Relaxed crystal structures

RuPd3P5 (P63/mmc), relaxed in r2SCAN+rVV10:
{"group": "P6_3/mmc", "cell": {"a": 3.797, "c": 23.63}, "sites": [["Ru", "2c", "1/3", "2/3", 0.25], ["Pd", "2a", 0, 0, 0], ["Pd", "4e", 0, 0, 0.1739], ["P", "2d", "1/3", "2/3", 0.75], ["P", "4f", "1/3", "2/3", 0.044], ["P", "4f", "1/3", "2/3", 0.136]]}

RuPd3P5 (Cmc21), relaxed in r2SCAN+rVV10:
{"group": "Cmc2_1", "cell": {"a": 3.092, "b": 33.85, "c": 5.105}, "sites": [["Ru", "4a", 0, 0.7936, 0], ["Pd", "4a", 0, -0.0186, 0.0052], ["Pd", "4a", 0, 0.4094, 0.0006], ["Pd", "4a", 0, 0.624, -0.0124], ["P", "4a", 0, 0.0639, 0.1504], ["P", "4a", 0, 0.2714, 0.3338], ["P", "4a", 0, 0.4583, 0.3659], ["P", "4a", 0, 0.6868, 0.1712], ["P", "4a", 0, 0.8588, 0.1547]]}

RuPd3P5 (P21/c), relaxed in r2SCAN+rVV10:
{"group": "P2_1/c", "cell": {"a": 16.97, "b": 5.81, "c": 5.846, "beta": 101.99}, "sites": [["Ru", "4e", 0.0747, -0.0002, 0.9272], ["Pd", "4e", 0.2369, 0.0007, 0.7057], ["Pd", "4e", 0.4089, 0.8597, 0.4562], ["Pd", "4e", 0.4552, 0.3244, 0.6504], ["P", "4e", 0.0522, 0.1261, 0.2867], ["P", "4e", 0.0992, 0.8732, 0.5633], ["P", "4e", 0.2098, 0.1161, 0.0734], ["P", "4e", 0.2685, 0.8804, 0.3438], ["P", "4e", 0.3877, 0.0254, 0.8032]]}

RuPd3P5 (C2/c), relaxed in r2SCAN+rVV10:
{"group": "C2/c", "cell": {"a": 33.454, "b": 5.837, "c": 5.801, "beta": 93.22}, "sites": [["Ru", "8f", 0.1212, 0.7472, 0.9504], ["Pd", "8f", 0.0476, 0.755, 0.6655], ["Pd", "8f", 0.2055, 0.6088, 0.4982], ["Pd", "8f", 0.2263, 0.0626, 0.6801], ["P", "8f", 0.032, 0.8701, 0.2835], ["P", "8f", 0.0576, 0.6252, 0.0459], ["P", "8f", 0.1163, 0.887, 0.5811], ["P", "8f", 0.138, 0.6342, 0.3415], ["P", "8f", 0.1914, 0.769, 0.8672]]}

RuPd3P5 (C2/c), no spin, relaxed in r2SCAN+rVV10:
{"group": "C2/c", "cell": {"a": 33.61, "b": 5.828, "c": 5.854, "beta": 97.73}, "sites": [["Ru", "8f", 0.1204, 0.75, 0.0062], ["Pd", "8f", 0.047, 0.7545, 0.6874], ["Pd", "8f", 0.2069, 0.6013, 0.4509], ["Pd", "8f", 0.2247, 0.0715, 0.2984], ["P", "8f", 0.032, 0.8707, 0.3005], ["P", "8f", 0.0567, 0.6265, 0.0705], ["P", "8f", 0.1173, 0.8807, 0.6351], ["P", "8f", 0.1356, 0.6259, 0.3963], ["P", "8f", 0.1917, 0.7712, 0.0835]]}

RuPd3P5 (Pc), relaxed in r2SCAN+rVV10:
{"group": "Pc", "cell": {"a": 32.872, "b": 5.834, "c": 5.87, "beta": 91.16}, "sites": [["Ru", "2a", 0.4253, 0.7513, 0.554], ["Ru", "2a", 0.5012, 0.7501, 0.805], ["Ru", "2a", 0.5778, 0.7519, 0.0557], ["Ru", "2a", 0.6535, 0.7447, 0.3078], ["Pd", "2a", -0.0089, 0.7594, -0.127], ["Pd", "2a", 0.0746, 0.7496, 0.717], ["Pd", "2a", 0.1628, 0.7498, 0.5346], ["Pd", "2a", 0.2514, 0.7502, 0.3466], ["Pd", "2a", 0.3407, 0.7509, 0.1719], ["Pd", "2a", 0.7269, 0.6332, 0.5672], ["Pd", "2a", 0.7621, 0.0813, 0.4046], ["Pd", "2a", 0.79, 0.3982, 0.7367], ["Pd", "2a", 0.8311, 0.8625, 0.6386], ["Pd", "2a", 0.8697, 0.4353, 0.833], ["Pd", "2a", 0.9048, 0.0357, 0.4618], ["Pd", "2a", 0.9365, 0.5363, 0.5913], ["P", "2a", 0.9709, 0.8761, 0.5018], ["P", "2a", -0.0026, 0.6408, 0.2538], ["P", "2a", 0.0635, 0.6235, 0.3431], ["P", "2a", 0.0857, 0.8752, 0.0912], ["P", "2a", 0.1521, 0.8754, 0.1605], ["P", "2a", 0.174, 0.624, -0.0914], ["P", "2a", 0.2404, 0.624, -0.0259], ["P", "2a", 0.2622, 0.8746, 0.7227], ["P", "2a", 0.3279, 0.8697, 0.7914], ["P", "2a", 0.3556, 0.6324, 0.5504], ["P", "2a", 0.4126, 0.8765, 0.176], ["P", "2a", 0.4352, 0.623, 0.9249], ["P", "2a", 0.4884, 0.8766, 0.4262], ["P", "2a", 0.513, 0.6239, 0.1806], ["P", "2a", 0.5646, 0.8761, 0.6784], ["P", "2a", 0.5892, 0.6231, 0.4331], ["P", "2a", 0.643, 0.8836, 0.9381], ["P", "2a", 0.6619, 0.6281, 0.6864], ["P", "2a", 0.7257, 0.7976, 0.2098], ["P", "2a", 0.8425, 0.7573, 0.0156]]}

RuPd3P5 (Cc), relaxed in r2SCAN+rVV10:
{"group": "Cc", "cell": {"a": 65.367, "b": 5.866, "c": 5.875, "beta": 90.48}, "sites": [["Ru", "4a", 0.2127, 0.7512, 0.481], ["Ru", "4a", 0.2509, 0.7502, 0.7273], ["Ru", "4a", 0.2893, 0.75, 0.9733], ["Ru", "4a", 0.3276, 0.7472, 0.2176], ["Pd", "4a", 0.0348, 0.7515, 0.6713], ["Pd", "4a", 0.0809, 0.7489, 0.4776], ["Pd", "4a", 0.1254, 0.7502, 0.2821], ["Pd", "4a", 0.1702, 0.751, 0.1025], ["Pd", "4a", 0.3646, 0.7644, 0.4805], ["Pd", "4a", 0.3887, 0.3973, 0.6245], ["Pd", "4a", 0.3938, 0.055, 0.2839], ["Pd", "4a", 0.4256, 0.4396, 0.2951], ["Pd", "4a", 0.4349, 0.0733, 0.0088], ["Pd", "4a", 0.4676, 0.4461, 0.0317], ["Pd", "4a", 0.471, 0.0934, 0.6875], ["Pd", "4a", 0.4968, 0.7395, 0.8523], ["P", "4a", 0.0302, 0.6312, 0.292], ["P", "4a", 0.0427, 0.8747, 0.0463], ["P", "4a", 0.0759, 0.8762, 0.103], ["P", "4a", 0.0866, 0.6235, 0.8503], ["P", "4a", 0.12, 0.6236, 0.9101], ["P", "4a", 0.1308, 0.8751, 0.658], ["P", "4a", 0.1638, 0.8704, 0.7225], ["P", "4a", 0.1777, 0.6325, 0.4802], ["P", "4a", 0.2063, 0.8768, 0.1035], ["P", "4a", 0.2176, 0.6228, 0.8514], ["P", "4a", 0.2444, 0.8766, 0.349], ["P", "4a", 0.2567, 0.6232, 0.1026], ["P", "4a", 0.2826, 0.8765, 0.5957], ["P", "4a", 0.2952, 0.6234, 0.3497], ["P", "4a", 0.3212, 0.8794, 0.8426], ["P", "4a", 0.3333, 0.6275, 0.5987], ["P", "4a", 0.3611, 0.8537, 0.0916], ["P", "4a", 0.4052, 0.7182, 0.474], ["P", "4a", 0.4545, 0.7793, 0.8431], ["P", "4a", 0.4976, 0.6453, 0.2487]]}

RuPd3P5 (P1), relaxed in r2SCAN+rVV10:
{"group": "P1", "cell": {"a": 4.454, "b": 5.897, "c": 5.961, "alpha": 90.7, "beta": 101.94, "gamma": 101.17}, "sites": [["Ru", "1a", 0, 0, 0], ["Pd", "1a", 0.0349, 0.4999, 0.5004], ["Pd", "1a", 0.4434, 0.1707, 0.4028], ["Pd", "1a", 0.6093, 0.5644, 0.0454], ["P", "1a", 0.5389, 0.1387, 0.0277], ["P", "1a", 0.0033, 0.8609, 0.3713], ["P", "1a", 0.0758, 0.6457, 0.8663], ["P", "1a", 0.9204, 0.1063, 0.6144], ["P", "1a", 1.12, 0.3966, 0.1388]]}

PdP (Pnma), no spin, relaxed in r2SCAN+rVV10:
{"group": "Pnma", "cell": {"a": 5.104, "b": 3.209, "c": 7.089}, "sites": [["Pd", "4c", -0.0072, 0.25, 0.1658], ["P", "4c", 0.1419, 0.25, 0.5536]]}

RuPd3P5 (P21/c), relaxed in r2SCAN+rVV10:
{"group": "P2_1/c", "cell": {"a": 32.788, "b": 5.859, "c": 5.842, "beta": 93.08}, "sites": [["Ru", "4e", 0.0384, 0.0003, 0.3895], ["Ru", "4e", 0.1147, 0.4989, 0.673], ["Pd", "4e", 0.1973, 0.0032, 0.8649], ["Pd", "4e", 0.2884, 0.0002, 0.0876], ["Pd", "4e", 0.3742, 0.1424, 0.0971], ["Pd", "4e", 0.4031, 0.71, 0.944], ["Pd", "4e", 0.4486, 0.1854, 0.4638], ["Pd", "4e", 0.4809, 0.6328, 0.3081], ["P", "4e", 0.0259, 0.6272, 0.2618], ["P", "4e", 0.0507, 0.1264, 0.0162], ["P", "4e", 0.1038, 0.6268, 0.0415], ["P", "4e", 0.1261, 0.1285, 0.8], ["P", "4e", 0.1844, 0.6209, 0.7389], ["P", "4e", 0.2109, 0.1203, 0.4924], ["P", "4e", 0.277, 0.1245, 0.4599], ["P", "4e", 0.3002, 0.6249, 0.2175], ["P", "4e", 0.3643, 0.5157, 0.2174], ["P", "4e", 0.4494, 0.5427, 0.6491]]}
